Relaxed structures from a DFT study of the 180° domain wall on (10-10) in wurtzite Ga0.833In0.167N

They can include metastable forms and reference structures, such as a clean host or a free molecule. Learned potentials proposed many of the starting structures, and made any amorphous part.

The alloy with the wall at one place (Ga90In18N108), relaxed in r2SCAN+rVV10:
216
Lattice="10.5269 0 -0.0121 0 9.7072 -0.003 -0.0288 1.61 25.309" pbc="T T T"
N 2.926 2.238 0.944
N 8.149 5.587 0.925
N 2.937 5.693 0.916
N 8.242 8.66 0.892
Ga 4.884 2.304 1.021
Ga 10.199 2.348 1.011
Ga 4.904 5.627 1.008
Ga 10.138 5.588 0.979
N 2.875 8.79 1.02
Ga 4.857 8.778 1.028
Ga 10.208 8.781 0.968
N 8.233 2.449 1.078
Ga 7.524 7.159 1.838
N 0.277 0.707 1.894
Ga 2.248 0.704 1.863
N 5.411 0.69 1.926
In 7.521 0.654 1.864
N 0.166 3.982 1.901
In 2.272 3.976 1.898
N 5.518 3.966 1.889
Ga 7.512 4.029 1.861
N 0.289 7.177 1.9
Ga 2.246 7.186 1.874
N 5.571 7.202 1.913
N 2.898 0.833 3.704
Ga 10.133 3.984 3.748
N 8.191 4.11 3.685
N 2.969 7.05 3.687
N 8.149 7.186 3.691
Ga 10.109 7.175 3.728
N 8.245 0.579 3.839
Ga 4.835 0.721 3.78
Ga 10.166 0.707 3.757
Ga 4.875 3.979 3.783
Ga 4.915 7.16 3.756
N 2.941 3.965 3.915
N 5.391 2.348 4.691
N 0.27 2.351 4.671
Ga 2.242 2.356 4.713
In 7.518 2.363 4.67
N 0.288 5.579 4.659
Ga 2.253 5.567 4.715
N 5.558 5.571 4.711
Ga 7.526 5.63 4.66
Ga 7.518 8.735 4.689
N 0.16 8.786 4.665
In 2.272 8.779 4.7
N 5.511 8.792 4.683
Ga 4.768 2.348 6.537
Ga 4.845 5.58 6.548
Ga 10.185 5.585 6.497
N 8.232 5.69 6.467
N 8.196 8.659 6.509
Ga 10.14 8.78 6.508
N 2.81 2.32 6.595
Ga 10.249 2.349 6.558
N 8.349 2.37 6.59
N 2.893 5.587 6.564
Ga 4.884 8.787 6.553
N 2.948 8.808 6.714
N 5.451 0.738 7.352
N 0.351 7.191 7.352
N 0.237 0.682 7.502
Ga 2.208 0.703 7.537
In 7.567 0.683 7.524
N 0.286 3.991 7.508
Ga 2.254 3.98 7.5
N 5.368 3.95 7.494
In 7.505 4.021 7.535
Ga 2.288 7.176 7.515
N 5.514 7.173 7.493
Ga 7.481 7.162 7.472
N 2.896 3.966 9.349
N 8.023 7.151 9.343
In 10.152 7.182 9.336
N 2.751 0.726 9.4
In 4.871 0.729 9.393
Ga 10.18 0.729 9.399
Ga 4.854 3.979 9.387
Ga 10.188 3.953 9.381
N 2.902 7.164 9.372
Ga 4.891 7.152 9.374
N 8.242 4.003 9.517
N 8.207 0.706 9.56
N 0.274 2.34 10.288
Ga 2.218 2.38 10.262
Ga 7.565 2.389 10.339
Ga 2.282 5.555 10.315
N 5.52 5.559 10.314
Ga 7.512 8.748 10.322
Ga 2.25 8.776 10.29
N 5.616 2.468 10.357
N 0.341 5.478 10.374
Ga 7.486 5.573 10.363
N 5.571 8.685 10.365
N 0.318 8.9 10.391
N 2.968 2.466 12.047
Ga 10.164 2.358 12.132
N 8.234 2.47 12.133
N 8.227 8.646 12.11
N 2.95 8.666 12.094
Ga 4.905 2.386 12.177
N 2.937 5.576 12.16
Ga 4.88 5.57 12.182
N 8.181 5.576 12.216
Ga 10.154 5.561 12.176
Ga 4.885 8.748 12.188
Ga 10.163 8.778 12.199
N 0.331 3.947 12.963
Ga 2.31 3.978 13.022
In 2.326 10.437 13.049
N 5.523 3.976 13.081
Ga 7.508 3.963 13.062
Ga 2.271 7.147 13.055
N 0.283 7.168 13.091
N 5.517 7.16 13.079
Ga 7.503 7.168 13.069
N 0.095 10.435 13.134
N 5.37 10.419 13.083
In 7.61 10.415 13.071
N 7.536 3.796 14.996
N 2.481 3.925 14.973
Ga 5.539 3.919 15.038
N 2.352 7.195 15.023
Ga 5.539 7.22 15.035
N 7.507 7.333 15.001
In 0.298 3.908 15.076
Ga 0.362 7.227 15.064
Ga 0.271 10.398 15.099
Ga 5.528 10.412 15.053
N 2.249 10.442 15.16
N 7.493 10.423 15.173
N 4.915 2.308 15.947
Ga 2.996 5.556 15.878
N 4.966 5.58 15.92
In 8.17 5.571 15.923
Ga 2.94 8.816 15.929
N 4.886 8.809 15.945
Ga 8.211 8.841 15.947
Ga 2.964 2.331 15.971
Ga 8.162 2.285 16.015
N 10.276 5.699 16.019
N 10.171 8.788 15.955
N 10.106 2.201 16.064
N 2.301 5.457 17.698
N 2.263 8.899 17.734
N 2.274 2.319 17.824
Ga 5.57 2.306 17.796
Ga 5.557 5.54 17.797
Ga 0.328 8.827 17.822
Ga 5.59 8.838 17.787
N 7.533 8.913 17.76
Ga 0.315 2.289 17.878
N 7.534 2.329 17.873
N 7.477 5.415 17.916
Ga 0.373 5.559 17.851
N 4.852 3.918 18.595
Ga 2.913 3.93 18.692
N 10.211 3.94 18.733
N 5.094 7.204 18.729
Ga 2.941 10.416 18.711
Ga 8.205 10.432 18.747
Ga 8.253 3.892 18.777
In 2.945 7.181 18.766
In 8.223 7.191 18.775
N 10.378 7.189 18.783
N 4.919 10.417 18.753
N 10.168 10.398 18.77
N 2.247 4.064 20.533
N 2.238 10.267 20.524
In 5.628 3.936 20.575
Ga 0.291 3.958 20.622
Ga 5.587 7.224 20.631
Ga 0.291 10.366 20.626
Ga 5.613 10.367 20.61
N 7.585 10.381 20.599
N 7.761 3.928 20.666
Ga 0.332 7.2 20.693
N 2.256 7.206 20.777
N 7.533 7.184 20.769
In 2.91 2.299 21.529
Ga 8.268 2.26 21.536
N 4.812 5.671 21.452
N 5.025 2.193 21.614
N 10.251 2.306 21.557
Ga 2.892 5.586 21.562
Ga 8.298 5.586 21.553
N 10.247 5.568 21.576
Ga 2.962 8.801 21.576
N 4.93 8.808 21.567
Ga 8.209 8.799 21.581
N 10.167 8.794 21.578
N 7.534 2.155 23.346
N 7.646 5.684 23.346
In 5.539 5.587 23.439
Ga 0.329 8.799 23.437
N 2.28 8.828 23.416
Ga 5.582 8.834 23.444
N 7.541 8.792 23.408
Ga 5.584 2.217 23.466
Ga 0.332 2.309 23.469
N 2.257 2.288 23.547
Ga 0.361 5.565 23.47
N 2.337 5.551 23.456
Ga 2.92 3.9 24.338
In 8.177 3.916 24.287
Ga 2.928 7.229 24.299
Ga 8.232 7.224 24.29
N 10.231 7.19 24.325
Ga 8.239 10.339 24.281
N 10.22 10.402 24.309
N 4.938 3.796 24.378
N 10.352 3.938 24.366
N 4.895 7.324 24.388
Ga 2.914 10.39 24.371
N 4.905 10.381 24.381

The alloy with the wall at one place (Ga90In18N108), relaxed in r2SCAN+rVV10:
216
Lattice="10.5269 0 0 0 9.7072 0 0.0823 1.6048 25.308" pbc="T T T"
N 8.257 2.474 0.944
N 8.129 8.662 0.882
N 2.891 2.362 0.966
Ga 4.874 2.366 0.978
Ga 10.226 2.39 0.999
Ga 4.973 5.564 0.983
Ga 10.226 5.557 1.048
N 2.848 8.783 0.969
Ga 4.868 8.789 0.985
In 10.302 8.775 0.996
N 3.004 5.58 1.095
N 8.251 5.592 1.121
N 5.405 0.733 1.843
In 7.527 0.711 1.836
Ga 2.302 0.736 1.855
N 5.603 3.945 1.869
N 0.345 3.96 1.92
Ga 2.29 3.972 1.869
Ga 7.566 3.993 1.89
Ga 2.337 7.164 1.949
N 5.568 7.183 1.867
Ga 7.537 7.174 1.915
N 0.355 0.853 1.978
N 0.404 7.054 2.029
N 2.948 0.597 3.675
Ga 4.882 0.695 3.71
Ga 4.915 3.996 3.714
N 2.977 4.06 3.672
N 8.246 4.064 3.706
Ga 4.939 7.17 3.725
N 8.295 0.6 3.812
Ga 10.211 0.719 3.819
Ga 10.189 3.983 3.778
N 2.974 7.195 3.806
N 8.233 7.182 3.769
Ga 10.194 7.156 3.828
N 5.664 8.798 4.484
Ga 2.251 8.796 4.647
In 2.313 2.339 4.708
N 5.384 2.348 4.653
In 7.54 2.348 4.719
N 0.172 2.36 4.747
N 0.331 5.561 4.749
Ga 2.299 5.571 4.654
N 5.606 5.572 4.663
Ga 7.571 5.592 4.67
N 0.298 8.79 4.726
Ga 7.605 8.762 4.685
N 3.022 5.414 6.46
Ga 4.966 5.499 6.529
N 8.212 5.541 6.532
In 4.974 8.805 6.489
N 2.862 8.943 6.477
Ga 4.912 2.387 6.572
Ga 10.204 2.355 6.644
Ga 10.169 5.553 6.598
N 8.19 8.786 6.583
Ga 10.17 8.804 6.61
N 2.985 2.338 6.738
N 8.289 2.373 6.699
N 5.682 0.846 7.351
Ga 7.579 7.129 7.448
In 2.352 7.151 7.438
N 0.301 0.717 7.505
Ga 2.288 0.736 7.505
Ga 7.631 0.75 7.451
N 5.601 3.948 7.468
N 0.322 3.972 7.5
Ga 2.312 3.954 7.498
Ga 7.583 3.962 7.487
N 5.572 7.053 7.5
N 0.162 7.174 7.532
N 7.715 0.834 9.358
N 7.629 3.942 9.422
N 2.354 3.988 9.446
Ga 5.638 3.976 9.447
N 7.596 7.039 9.386
Ga 0.411 0.727 9.471
N 2.431 0.708 9.469
In 5.544 0.739 9.457
Ga 0.377 3.966 9.463
Ga 5.622 7.094 9.459
Ga 0.378 7.155 9.487
N 2.347 7.138 9.553
N 10.272 2.343 10.338
Ga 2.983 2.39 10.323
Ga 8.313 2.37 10.294
Ga 8.28 5.5 10.306
In 8.302 8.792 10.298
N 4.922 2.486 10.438
Ga 3.019 5.543 10.382
N 4.963 5.536 10.365
N 10.245 5.556 10.382
N 4.955 8.651 10.41
Ga 2.995 8.753 10.357
N 10.417 8.804 10.366
N 7.66 2.346 12.148
N 2.289 2.452 12.126
N 7.56 5.424 12.106
Ga 0.356 2.357 12.205
Ga 5.695 2.374 12.224
Ga 0.437 5.546 12.224
N 2.396 5.548 12.244
Ga 5.617 5.527 12.214
N 2.369 8.705 12.176
Ga 0.44 8.796 12.231
Ga 5.636 8.782 12.254
N 7.56 8.911 12.281
Ga 3.017 3.936 13.126
Ga 8.279 3.924 13.094
N 10.241 3.96 13.13
In 8.287 7.122 13.123
Ga 3.034 7.168 13.129
N 10.41 7.174 13.143
N 5.126 10.449 13.123
N 10.287 10.421 13.144
Ga 8.281 10.487 13.116
N 4.991 3.937 13.173
N 5.012 7.153 13.161
In 3.01 10.457 13.153
N 2.304 3.806 14.933
N 7.66 3.945 14.942
N 7.609 10.573 14.932
Ga 0.357 3.919 14.98
Ga 5.694 3.928 14.997
Ga 0.445 7.195 15.005
Ga 5.635 7.159 15.028
N 2.384 7.297 14.96
Ga 0.4 10.431 15.026
Ga 5.666 10.457 14.994
N 7.559 7.045 15.088
N 2.338 10.43 15.164
N 4.991 2.34 15.933
N 10.251 2.321 15.928
Ga 8.286 2.385 15.904
In 3.01 5.532 15.95
N 5.121 5.521 15.932
Ga 8.292 5.496 15.937
N 10.298 5.571 15.915
N 5.012 8.826 15.896
In 8.284 8.829 15.922
Ga 3.027 2.326 15.968
Ga 3.042 8.824 15.964
N 10.413 8.798 15.963
N 7.569 2.434 17.703
Ga 0.44 2.337 17.756
Ga 5.631 2.342 17.79
N 2.406 2.359 17.82
N 7.612 5.447 17.755
Ga 5.671 5.528 17.784
Ga 0.406 5.55 17.785
Ga 0.52 8.807 17.813
N 2.465 8.8 17.84
Ga 5.561 8.818 17.786
N 7.47 8.813 17.851
N 2.341 5.53 17.966
N 10.212 3.932 18.585
N 4.957 7.153 18.605
Ga 8.261 3.923 18.708
N 10.468 7.188 18.745
N 10.449 10.426 18.733
Ga 3.081 3.927 18.776
N 5.036 3.943 18.757
In 8.339 7.147 18.766
Ga 3.009 7.167 18.775
Ga 3.037 10.448 18.752
N 5.006 10.445 18.763
In 8.311 10.484 18.778
In 0.4 3.942 20.589
N 2.524 3.904 20.619
Ga 5.681 3.911 20.627
N 7.678 3.925 20.598
Ga 0.454 7.201 20.642
In 5.627 7.193 20.636
Ga 0.442 10.411 20.625
N 2.4 10.457 20.602
Ga 5.644 10.45 20.648
N 2.439 7.182 20.667
N 7.738 7.182 20.79
N 7.591 10.437 20.761
Ga 3.061 5.512 21.542
N 10.305 8.804 21.515
Ga 3.019 8.861 21.527
N 10.225 2.218 21.593
Ga 3.093 2.316 21.565
N 5.048 2.333 21.585
Ga 8.273 2.326 21.61
N 4.996 5.432 21.624
Ga 8.318 5.528 21.57
N 10.263 5.677 21.623
Ga 8.338 8.838 21.571
N 4.946 8.934 21.626
N 2.351 5.421 23.342
N 2.34 8.943 23.333
N 7.606 8.922 23.346
Ga 0.43 2.318 23.401
N 2.389 2.323 23.407
N 7.623 5.408 23.363
Ga 0.418 5.55 23.448
Ga 5.684 5.495 23.441
Ga 0.409 8.816 23.378
Ga 5.669 8.857 23.436
Ga 5.681 2.33 23.458
N 7.637 2.346 23.468
N 10.276 10.419 24.189
Ga 3.034 3.907 24.305
N 5.019 3.925 24.339
Ga 8.346 3.924 24.318
N 10.334 3.921 24.319
In 2.981 7.19 24.294
N 5.212 7.174 24.327
In 8.236 7.181 24.325
Ga 3.03 10.445 24.305
N 5.014 10.435 24.344
Ga 8.302 10.428 24.274
N 10.475 7.197 24.384

The alloy with the wall at one place (Ga90In18N108), relaxed in r2SCAN+rVV10:
216
Lattice="10.5269 0 0 0 9.7072 0 0.0823 1.6048 25.308" pbc="T T T"
N 8.26 2.475 0.946
N 8.133 8.662 0.885
N 2.897 2.362 0.974
Ga 4.878 2.366 0.99
Ga 10.231 2.391 0.996
Ga 4.977 5.565 0.996
Ga 10.231 5.558 1.046
N 2.852 8.783 0.975
Ga 4.871 8.79 0.996
In 10.306 8.775 0.996
N 3.01 5.581 1.103
N 8.255 5.593 1.123
In 7.531 0.711 1.837
Ga 2.307 0.736 1.863
N 5.409 0.733 1.859
N 5.607 3.945 1.885
N 0.351 3.961 1.915
Ga 2.296 3.973 1.878
Ga 7.569 3.994 1.892
N 5.572 7.185 1.882
Ga 7.542 7.175 1.921
N 0.36 0.855 1.974
N 0.409 7.053 2.027
Ga 2.341 7.164 1.957
N 2.95 0.596 3.683
Ga 4.882 0.692 3.725
Ga 4.918 3.995 3.732
N 2.983 4.061 3.681
N 8.249 4.066 3.705
Ga 4.94 7.172 3.74
N 8.297 0.597 3.813
Ga 10.213 0.719 3.809
Ga 10.193 3.984 3.766
N 2.978 7.195 3.812
N 8.235 7.184 3.775
Ga 10.197 7.155 3.822
N 5.659 8.798 4.515
In 2.323 2.339 4.721
N 5.388 2.343 4.677
In 7.546 2.348 4.72
N 0.177 2.363 4.735
N 0.34 5.557 4.739
Ga 2.314 5.572 4.672
N 5.608 5.575 4.683
Ga 7.575 5.592 4.678
N 0.305 8.791 4.71
Ga 2.265 8.793 4.665
Ga 7.603 8.762 4.697
N 3.025 5.428 6.48
N 8.205 5.534 6.531
In 4.987 8.8 6.528
N 2.863 8.936 6.498
Ga 4.93 2.375 6.592
Ga 10.197 2.363 6.616
Ga 4.977 5.512 6.55
Ga 10.167 5.537 6.569
N 8.174 8.79 6.589
Ga 10.153 8.809 6.566
N 2.987 2.326 6.746
N 8.274 2.376 6.697
N 5.712 0.844 7.444
N 0.28 0.716 7.492
Ga 2.23 0.731 7.523
Ga 7.637 0.755 7.502
N 0.349 3.967 7.524
Ga 2.319 3.951 7.533
N 5.611 3.952 7.519
Ga 7.574 3.963 7.526
Ga 7.596 7.124 7.492
N 0.16 7.176 7.492
In 2.285 7.152 7.48
N 5.619 7.049 7.58
N 8.287 0.842 9.318
N 8.253 3.962 9.342
N 8.26 7.034 9.314
N 2.768 0.701 9.394
In 4.9 0.746 9.401
Ga 10.236 0.739 9.372
N 2.974 3.974 9.372
Ga 4.95 3.982 9.382
Ga 10.212 3.962 9.373
Ga 4.936 7.108 9.425
Ga 10.197 7.145 9.376
N 2.982 7.155 9.481
N 0.314 2.353 10.315
Ga 2.268 2.377 10.269
Ga 7.615 2.391 10.272
Ga 2.319 5.546 10.335
Ga 7.561 5.503 10.264
N 0.363 5.558 10.291
N 0.278 8.788 10.302
Ga 2.254 8.763 10.303
In 7.617 8.801 10.279
N 5.671 2.47 10.36
N 5.595 5.542 10.358
N 5.51 8.675 10.373
N 3.041 2.474 12.048
N 8.301 5.421 12.049
N 8.227 2.344 12.129
Ga 10.235 5.536 12.139
N 2.965 8.688 12.096
Ga 10.182 2.329 12.183
Ga 4.982 2.404 12.169
N 2.948 5.548 12.196
Ga 4.911 5.549 12.217
Ga 4.903 8.743 12.205
Ga 10.242 8.839 12.209
N 8.321 8.941 12.27
N 0.308 3.94 13.05
Ga 2.294 3.941 13.033
Ga 7.605 3.926 13.032
Ga 2.302 7.166 13.039
N 5.511 10.424 13.033
Ga 7.546 10.501 13.04
N 5.613 3.967 13.099
In 7.638 7.129 13.051
N 0.286 7.169 13.052
N 5.453 7.16 13.14
N 0.262 10.452 13.119
In 2.444 10.456 13.084
N 2.316 3.8 14.97
Ga 0.349 3.916 15.016
Ga 5.714 3.934 15.046
N 7.703 3.955 14.979
Ga 0.391 7.196 15.025
N 2.355 7.304 14.977
Ga 5.599 10.455 15.019
N 7.559 10.586 14.962
N 7.585 7.051 15.14
Ga 5.629 7.165 15.086
Ga 0.409 10.436 15.074
N 2.378 10.433 15.202
N 10.247 2.318 15.941
N 4.99 2.353 15.941
Ga 8.288 2.382 15.898
In 3.01 5.541 15.923
N 5.116 5.521 15.947
Ga 8.313 5.501 15.946
N 10.299 5.569 15.922
N 4.998 8.823 15.915
In 8.282 8.855 15.901
Ga 3.041 2.333 15.974
Ga 3.039 8.815 15.964
N 10.403 8.806 15.973
N 7.577 2.436 17.708
Ga 0.449 2.339 17.771
Ga 5.642 2.344 17.804
N 2.412 2.361 17.829
N 7.616 5.448 17.764
Ga 5.677 5.529 17.8
Ga 0.421 5.552 17.795
Ga 0.524 8.806 17.825
N 2.466 8.798 17.847
Ga 5.57 8.824 17.802
N 7.477 8.821 17.845
N 2.354 5.533 17.957
N 10.219 3.936 18.59
N 4.963 7.157 18.614
Ga 8.266 3.925 18.712
N 10.471 7.187 18.749
N 10.454 10.427 18.739
Ga 3.086 3.932 18.777
N 5.042 3.944 18.766
Ga 3.014 7.166 18.777
In 8.341 7.154 18.762
Ga 3.039 10.449 18.756
N 5.01 10.449 18.771
In 8.316 10.486 18.78
In 0.406 3.944 20.594
N 2.53 3.908 20.623
Ga 5.688 3.913 20.636
N 7.684 3.926 20.604
Ga 0.458 7.202 20.646
In 5.634 7.195 20.645
Ga 0.448 10.412 20.63
N 2.406 10.458 20.608
N 2.444 7.182 20.671
Ga 5.649 10.452 20.657
N 7.745 7.185 20.79
N 7.596 10.439 20.765
Ga 3.067 5.513 21.549
N 10.31 8.805 21.519
Ga 3.023 8.862 21.532
N 10.231 2.22 21.597
Ga 3.098 2.318 21.569
N 5.053 2.335 21.594
Ga 8.278 2.327 21.615
N 5.001 5.433 21.632
Ga 8.323 5.531 21.572
N 10.268 5.679 21.627
Ga 8.343 8.84 21.574
N 4.95 8.935 21.634
N 2.357 5.423 23.349
N 2.345 8.944 23.339
N 7.61 8.924 23.349
Ga 0.436 2.32 23.404
N 2.395 2.325 23.413
N 7.628 5.41 23.365
Ga 5.689 5.497 23.45
Ga 0.415 8.818 23.381
Ga 5.674 8.859 23.444
Ga 5.686 2.332 23.466
N 7.642 2.347 23.472
Ga 0.424 5.552 23.451
N 10.28 10.421 24.19
Ga 3.04 3.909 24.313
Ga 8.35 3.926 24.32
N 10.338 3.923 24.319
In 2.987 7.191 24.302
N 5.219 7.176 24.339
In 8.24 7.183 24.327
Ga 3.035 10.446 24.311
Ga 8.306 10.429 24.276
N 5.025 3.926 24.351
N 10.479 7.198 24.384
N 5.019 10.437 24.354

The alloy with the wall at one place (Ga90In18N108), relaxed in r2SCAN+rVV10:
216
Lattice="10.5269 0 0 0 9.7072 0 0.0823 1.6048 25.308" pbc="T T T"
N 8.254 2.473 0.95
N 8.125 8.661 0.886
N 2.89 2.361 0.974
Ga 4.871 2.365 0.988
Ga 10.225 2.39 0.998
Ga 4.97 5.564 0.994
Ga 10.224 5.557 1.048
N 2.847 8.782 0.976
Ga 4.865 8.788 0.994
In 10.298 8.774 0.998
N 3.003 5.58 1.102
N 8.249 5.592 1.126
In 7.525 0.709 1.841
Ga 2.302 0.735 1.863
N 5.403 0.732 1.857
N 5.602 3.945 1.883
N 0.346 3.96 1.916
Ga 2.292 3.972 1.878
Ga 7.564 3.993 1.894
N 5.567 7.183 1.88
Ga 7.536 7.174 1.923
N 0.355 0.854 1.975
N 0.404 7.052 2.027
Ga 2.336 7.163 1.957
N 2.947 0.596 3.683
Ga 4.879 0.691 3.723
Ga 4.916 3.994 3.73
N 2.981 4.06 3.681
N 8.247 4.064 3.707
Ga 4.938 7.171 3.739
N 8.296 0.596 3.815
Ga 10.211 0.719 3.811
Ga 10.19 3.983 3.767
N 2.976 7.194 3.811
N 8.233 7.183 3.776
Ga 10.195 7.154 3.823
N 5.658 8.798 4.512
In 2.322 2.339 4.721
N 5.388 2.343 4.673
In 7.547 2.347 4.724
N 0.176 2.362 4.737
N 0.339 5.556 4.739
Ga 2.314 5.572 4.672
N 5.607 5.574 4.682
Ga 7.574 5.591 4.68
N 0.304 8.79 4.711
Ga 2.264 8.793 4.665
Ga 7.602 8.761 4.699
N 3.027 5.428 6.48
Ga 4.979 5.512 6.55
N 8.207 5.534 6.532
In 4.989 8.799 6.524
N 2.864 8.935 6.496
Ga 4.932 2.376 6.588
Ga 10.199 2.363 6.619
Ga 10.169 5.537 6.569
N 8.177 8.789 6.591
Ga 10.154 8.808 6.568
N 2.99 2.326 6.744
N 8.276 2.376 6.7
N 5.717 0.844 7.437
N 0.282 0.715 7.494
Ga 2.232 0.731 7.521
Ga 7.642 0.754 7.506
N 0.353 3.969 7.525
Ga 2.323 3.951 7.535
N 5.615 3.95 7.517
Ga 7.579 3.964 7.53
Ga 7.599 7.123 7.495
N 0.164 7.174 7.493
In 2.289 7.152 7.482
N 5.623 7.05 7.577
N 8.292 0.84 9.323
N 8.26 3.961 9.346
N 8.265 7.034 9.315
N 2.77 0.699 9.389
In 4.902 0.749 9.389
Ga 10.241 0.737 9.375
N 2.982 3.975 9.372
Ga 4.957 3.98 9.378
Ga 10.218 3.965 9.373
Ga 4.941 7.11 9.421
Ga 10.201 7.141 9.376
N 2.989 7.155 9.482
N 0.325 2.358 10.312
Ga 2.284 2.376 10.273
Ga 7.622 2.389 10.281
Ga 2.326 5.546 10.34
N 5.61 5.541 10.345
Ga 7.582 5.504 10.279
N 0.368 5.557 10.303
N 0.285 8.781 10.302
Ga 2.265 8.764 10.309
In 7.622 8.798 10.289
N 5.676 2.465 10.36
N 5.514 8.683 10.367
N 8.228 2.349 12.133
N 3.046 2.453 12.052
N 8.312 5.429 12.069
N 2.966 8.705 12.104
Ga 10.185 2.349 12.164
Ga 4.997 2.386 12.168
N 2.953 5.549 12.194
Ga 4.919 5.542 12.182
Ga 10.257 5.537 12.157
Ga 4.909 8.77 12.191
Ga 10.234 8.811 12.196
N 8.311 8.915 12.279
N 0.351 3.935 13.106
Ga 2.317 3.936 13.061
Ga 7.603 3.928 13.064
N 5.643 3.968 13.103
In 7.586 7.12 13.1
N 0.333 7.17 13.099
Ga 2.306 7.171 13.068
N 5.466 7.161 13.114
N 0.232 10.447 13.094
N 5.575 10.426 13.086
In 2.345 10.457 13.097
Ga 7.579 10.494 13.086
N 3.05 3.793 14.859
Ga 4.987 3.913 14.932
N 8.243 3.951 14.918
N 2.975 7.313 14.892
N 8.284 10.588 14.902
Ga 10.21 3.944 14.975
Ga 4.911 7.205 14.971
Ga 10.274 7.155 14.997
Ga 4.949 10.435 14.982
Ga 10.224 10.458 14.968
N 8.351 7.03 15.067
N 3.019 10.431 15.109
Ga 7.576 2.393 15.833
N 5.534 5.557 15.832
In 7.64 8.829 15.843
N 0.365 2.339 15.85
Ga 2.359 2.326 15.889
N 5.596 2.328 15.853
N 0.284 5.539 15.889
In 2.458 5.534 15.875
Ga 7.575 5.492 15.868
N 0.326 8.82 15.871
Ga 2.354 8.827 15.895
N 5.465 8.811 15.864
Ga 0.423 2.342 17.806
Ga 5.622 2.337 17.827
N 2.409 2.358 17.846
N 7.581 2.432 17.763
N 7.548 5.443 17.794
Ga 0.401 5.544 17.831
Ga 5.591 5.534 17.804
Ga 0.466 8.809 17.849
Ga 5.528 8.816 17.822
N 2.432 8.803 17.857
N 7.467 8.805 17.921
N 2.367 5.528 18.001
N 10.193 3.936 18.598
N 4.923 7.159 18.616
Ga 8.249 3.932 18.709
Ga 3.025 10.446 18.739
N 10.433 10.43 18.747
Ga 3.076 3.919 18.779
N 5.015 3.935 18.759
In 8.33 7.126 18.756
Ga 2.989 7.176 18.775
N 10.449 7.182 18.755
N 4.986 10.445 18.769
In 8.31 10.479 18.786
In 0.394 3.941 20.606
N 2.515 3.903 20.627
Ga 5.678 3.913 20.635
N 7.671 3.928 20.608
In 5.625 7.192 20.642
Ga 0.439 10.411 20.641
N 2.394 10.456 20.603
Ga 0.444 7.202 20.657
N 2.425 7.185 20.674
Ga 5.638 10.45 20.658
N 7.734 7.179 20.791
N 7.581 10.439 20.772
Ga 3.052 5.513 21.545
N 10.295 8.805 21.521
Ga 3.01 8.862 21.531
N 10.217 2.217 21.601
Ga 3.085 2.314 21.569
N 5.041 2.334 21.59
Ga 8.263 2.327 21.616
N 4.987 5.432 21.628
Ga 8.308 5.529 21.577
N 10.254 5.677 21.63
Ga 8.326 8.836 21.573
N 4.938 8.932 21.63
N 2.347 5.422 23.349
N 2.334 8.944 23.34
Ga 0.425 2.318 23.408
N 2.385 2.323 23.414
N 7.616 5.408 23.371
Ga 5.677 5.496 23.447
Ga 0.404 8.817 23.384
Ga 5.664 8.857 23.442
N 7.599 8.921 23.351
Ga 5.676 2.33 23.464
N 7.631 2.346 23.475
Ga 0.414 5.55 23.454
N 10.27 10.419 24.192
Ga 3.03 3.907 24.311
N 5.014 3.925 24.347
Ga 8.339 3.924 24.324
N 10.328 3.922 24.321
In 2.977 7.191 24.301
N 5.208 7.174 24.336
In 8.229 7.181 24.33
Ga 3.026 10.445 24.312
Ga 8.296 10.427 24.277
N 10.469 7.197 24.385
N 5.009 10.435 24.351
